Relaxed point defects in Cd4TeSeS2 (I-42m)

Each is one defect in a periodic cell, named by the atoms that it adds and removes. Nearby atoms may have rearranged, and its site needn't be the most stable one. Unless it was free, the lattice is the bulk crystal's, which may come from another functional.

Na in place of one Cd atom (Cd23NaS12Se6Te6, charge +1), relaxed in r2SCAN+rVV10:
48
Lattice="3.0449 -9.1346 -6.0521 3.0449 9.1346 -6.0521 9.1346 -3.0449 6.0521" pbc="T T T"
Te 6.092 -0.004 -12.032
S 6.186 -3.056 -9.158
Na 7.161 1.125 -8.527
Cd 4.489 -1.576 -8.148
Cd 10.791 -1.555 -7.77
Cd 4.49 4.661 -7.742
Cd 7.476 -4.509 -7.5
Te 3.177 -2.856 -6.115
Se 6.146 5.932 -6.136
Se 6.068 -6.117 -6.008
Te 9.116 -2.893 -5.978
Te 8.474 2.384 -6.006
Te 3.147 2.975 -5.966
Se 6.604 0.563 -5.78
Cd 13.569 -1.277 -4.571
Cd 4.601 -4.606 -4.46
Cd 10.681 -4.589 -4.462
Cd 4.801 7.477 -4.544
Cd 7.565 -7.619 -4.439
Cd 10.628 1.4 -4.392
Cd 7.496 4.506 -4.364
Cd 7.664 -1.325 -4.203
Cd 4.705 1.578 -4.136
S 2.859 -5.868 -3.191
S 6.246 -9.304 -3.139
S 9.148 -6.117 -3.051
S 6.068 -2.998 -3.068
S 12.157 -2.916 -3.118
S 12.078 3.065 -3.103
S 9.156 5.957 -3.084
S 3.06 -0.011 -3.006
S 9.276 -0.013 -2.769
S 6.082 3.162 -2.741
Cd 7.837 -4.334 -1.94
Cd 10.682 -7.605 -1.59
Cd 4.491 -1.589 -1.585
Cd 1.574 1.555 -1.606
Cd 10.617 4.505 -1.598
Cd 7.755 1.64 -1.54
Cd 10.655 -1.702 -1.429
Se 9.038 -9.021 -0.131
Se 9.022 -3.166 0.05
Te 6.144 -0.015 -0.029
Se 9.206 3.072 0.106
Cd 10.609 -4.523 1.666
Cd 7.639 -1.583 1.686
Cd 10.628 1.489 1.655
S 9.127 -0.019 3.064

Na in place of one Cd atom (Cd47NaS24Se12Te12, charge -1), relaxed in r2SCAN+rVV10:
96
Lattice="-9.1346 -9.1346 -6.0521 9.1346 -9.1346 -6.0521 6.0898 -6.0898 12.1041" pbc="T T T"
Cd -1.618 -16.624 -10.466
S -0.127 -15.083 -9.155
Na 1.329 -16.933 -7.99
Cd -1.505 -13.59 -7.7
Cd 4.566 -13.708 -7.611
Te 2.934 -15.341 -6.126
Se 6.075 -12.191 -6.054
Te 3.045 -21.3 -6.029
Se 0.021 -18.247 -5.992
Te -3.03 -15.234 -6.039
Se -0.003 -12.195 -6.036
Te 3.039 -9.166 -6.04
Te 9.125 -9.142 -6.003
Cd 1.515 -13.69 -4.455
Cd 4.588 -16.752 -4.449
Cd 7.553 -13.603 -4.395
Cd -7.496 -10.749 -4.412
Cd -1.455 -10.74 -4.409
Cd 4.654 -10.728 -4.387
Cd -4.612 -7.581 -4.415
Cd 1.449 -7.568 -4.413
S -5.955 -9.257 -3.104
S 3.049 -18.271 -3.031
S 0.007 -15.23 -3.026
S 6.088 -15.208 -3.043
S -3.012 -12.231 -3.028
S 3.036 -12.181 -3.03
S 9.133 -12.155 -3.008
S -0.014 -9.137 -3.015
S 6.109 -9.136 -3.017
S -3.058 -6.092 -3.012
S 3.047 -6.112 -3.038
Cd 1.593 -16.689 -1.659
Cd 7.678 -16.657 -1.665
Cd 4.492 -13.772 -1.651
Cd -4.462 -10.634 -1.651
Cd 1.574 -4.536 -1.657
Cd 4.494 -19.845 -1.648
Cd -1.563 -13.798 -1.636
Cd 1.584 -10.601 -1.646
Cd 7.717 -10.544 -1.561
Cd -1.621 -7.693 -1.63
Cd 4.523 -7.678 -1.635
Te 6.087 -18.24 -0.033
Se 3.028 -15.222 0.001
Se 9.144 -15.228 0.002
Te -0.008 -12.174 0.01
Te 6.076 -12.184 -0.006
Se -3.058 -9.144 0.023
Se 3.042 -9.135 -0.004
Te -0.023 -6.094 0.007
Se 3.041 -3.088 -0.035
Cd 7.642 -19.834 1.645
Cd 4.494 -16.685 1.634
Cd 1.574 -13.769 1.65
Cd 7.669 -13.772 1.627
Cd 4.496 -10.598 1.641
Cd 1.584 -7.676 1.638
Cd 4.504 -4.519 1.636
Cd 10.575 -16.697 1.667
Cd -1.605 -10.587 1.653
Cd 10.552 -10.59 1.659
Cd 7.68 -7.718 1.662
S 9.136 -18.283 3.042
S 2.991 -18.233 3.01
S -0.031 -15.209 3.035
S 6.1 -15.24 3.016
S 12.178 -15.24 3.035
S -3.05 -12.186 3.041
S 3.038 -12.182 3.033
S 9.109 -12.205 3.043
S 0.004 -9.135 3.028
S 3.026 -6.084 3.034
S 6.052 -9.139 3.053
Cd 1.428 -16.792 4.418
Cd 7.535 -16.844 4.417
Cd 10.697 -13.665 4.407
Cd 4.65 -13.64 4.394
Cd 1.437 -10.736 4.423
Cd 7.531 -10.728 4.415
Cd 4.605 -7.543 4.428
Cd 1.456 -4.605 4.427
Cd -1.481 -13.637 4.452
Te 3.075 -15.235 6.026
Se 12.14 -12.173 6.011
Te 9.121 -9.126 6.046
Se -0.007 -12.182 6.079
Se 6.078 -12.181 6.068
Te 3.027 -9.144 6.066
Se 6.08 -6.091 6.06
Cd 4.609 -10.732 7.718
Cd 10.71 -10.722 7.683
Cd 7.533 -7.551 7.702
Cd 4.618 -4.632 7.703
S 6.08 -9.14 9.086
Cd 4.501 -7.679 10.491

One Cd vacancy (Cd31S16Se8Te8), relaxed in r2SCAN+rVV10:
63
Lattice="-12.1795 0 0 0 -12.1795 0 18.2693 18.2693 12.1041" pbc="T T T"
Te -6.069 -12.127 0.032
Se -9.145 -9.145 0.021
Te -12.127 -6.069 0.032
Te -6.131 -6.131 0.069
Se -3.016 -3.016 0.054
Cd -4.457 -7.731 1.622
Cd -7.731 -4.457 1.622
Cd 1.686 -1.512 1.629
Cd -1.512 1.686 1.629
Cd 1.516 -7.779 1.706
Cd -1.548 -4.482 1.676
Cd -4.482 -1.548 1.676
Cd -7.779 1.516 1.706
S -3.063 -6.069 3.02
S -6.069 -3.063 3.02
S 0.08 -3.007 3.032
S -3.007 0.08 3.032
S 3 -6.088 3.05
S 3.008 -0.003 3.096
S -6.088 3 3.05
S -0.003 3.008 3.096
Cd 4.893 4.893 4.122
Cd 4.638 -1.423 4.319
Cd -1.265 -1.265 4.275
Cd -1.423 4.638 4.319
Cd -4.531 -4.531 4.444
Cd 1.464 -4.593 4.51
Cd -4.593 1.464 4.51
Te 2.252 2.252 5.835
Te -2.865 -2.865 6.004
Te 3.067 -2.969 6.085
Se 6.039 0.018 6.063
Te -2.969 3.067 6.085
Se 0.018 6.039 6.063
Se 6.124 6.124 6.051
Se 0.404 0.404 6.15
Cd 4.365 1.412 7.588
Cd 1.412 4.365 7.588
Cd 7.544 4.586 7.697
Cd 4.586 7.544 7.697
Cd 10.73 7.535 7.656
Cd 7.535 10.73 7.656
Cd 10.762 1.514 7.813
Cd 1.514 10.762 7.813
S 5.946 2.995 8.926
S 2.995 5.946 8.926
S 9.118 6.108 9.05
S 6.108 9.118 9.05
S 12.17 9.145 9.058
S 9.145 12.17 9.058
S 12.165 3.059 9.245
S 3.059 12.165 9.245
Cd 13.773 7.586 10.346
Cd 7.586 13.773 10.346
Cd 4.482 4.482 10.419
Cd 10.556 4.582 10.535
Cd 7.668 7.668 10.485
Cd 4.582 10.556 10.535
Cd 10.571 10.571 10.482
Cd 13.759 13.759 10.603
Se 15.198 9.069 12.034
Se 9.069 15.198 12.034
Te 6.058 6.058 12.077
